Relaxed crystal structures

Ca3S2Br2 (R-3m), relaxed in r2SCAN+rVV10:
{"group": "R-3m", "cell": {"a": 4.072, "c": 38.73}, "sites": [["Ca", "3a", 0, 0, 0], ["Ca", "6c", 0, 0, 0.4172], ["S", "6c", 0, 0, 0.2915], ["Br", "6c", 0, 0, 0.1259]]}

Ca2HfS4 (Pbam), relaxed in r2SCAN+rVV10:
{"group": "Pbam", "cell": {"a": 6.972, "b": 11.647, "c": 3.851}, "sites": [["Hf", "2a", 0, 0, 0], ["Ca", "4h", 0.094, 0.3172, 0.5], ["S", "4h", 0.2363, 0.0465, 0.5], ["S", "4g", 0.3787, 0.2971, 0]]}

Ca2HfS4 (Cmmm), relaxed in r2SCAN+rVV10:
{"group": "Cmmm", "cell": {"a": 8.076, "b": 11.127, "c": 3.814}, "sites": [["Hf", "2a", 0, 0, 0], ["Ca", "4f", 0.25, 0.25, 0.5], ["S", "4h", 0.2159, 0, 0.5], ["S", "4i", 0, 0.2296, 0]]}

Ca2HfP2Br2 (R-3m), relaxed in r2SCAN+rVV10:
{"group": "R-3m", "cell": {"a": 3.917, "c": 39.212}, "sites": [["Hf", "3a", 0, 0, 0], ["Ca", "6c", 0, 0, 0.4162], ["P", "6c", 0, 0, 0.2969], ["Br", "6c", 0, 0, 0.1262]]}

Ca2ThP2Br2 (R-3m), relaxed in r2SCAN+rVV10:
{"group": "R-3m", "cell": {"a": 4.192, "c": 38.937}, "sites": [["Th", "3a", 0, 0, 0], ["Ca", "6c", 0, 0, 0.42], ["P", "6c", 0, 0, 0.2921], ["Br", "6c", 0, 0, 0.1267]]}

Ca2ThAs2Br2 (R-3m), relaxed in r2SCAN+rVV10:
{"group": "R-3m", "cell": {"a": 4.268, "c": 39.121}, "sites": [["Th", "3a", 0, 0, 0], ["Ca", "6c", 0, 0, 0.2447], ["As", "6c", 0, 0, 0.3759], ["Br", "6c", 0, 0, 0.1274]]}

Ca2ThSb2I2 (R-3m), relaxed in r2SCAN+rVV10:
{"group": "R-3m", "cell": {"a": 4.515, "c": 42.94}, "sites": [["Th", "3a", 0, 0, 0], ["Ca", "6c", 0, 0, 0.247], ["Sb", "6c", 0, 0, 0.3754], ["I", "6c", 0, 0, 0.1267]]}
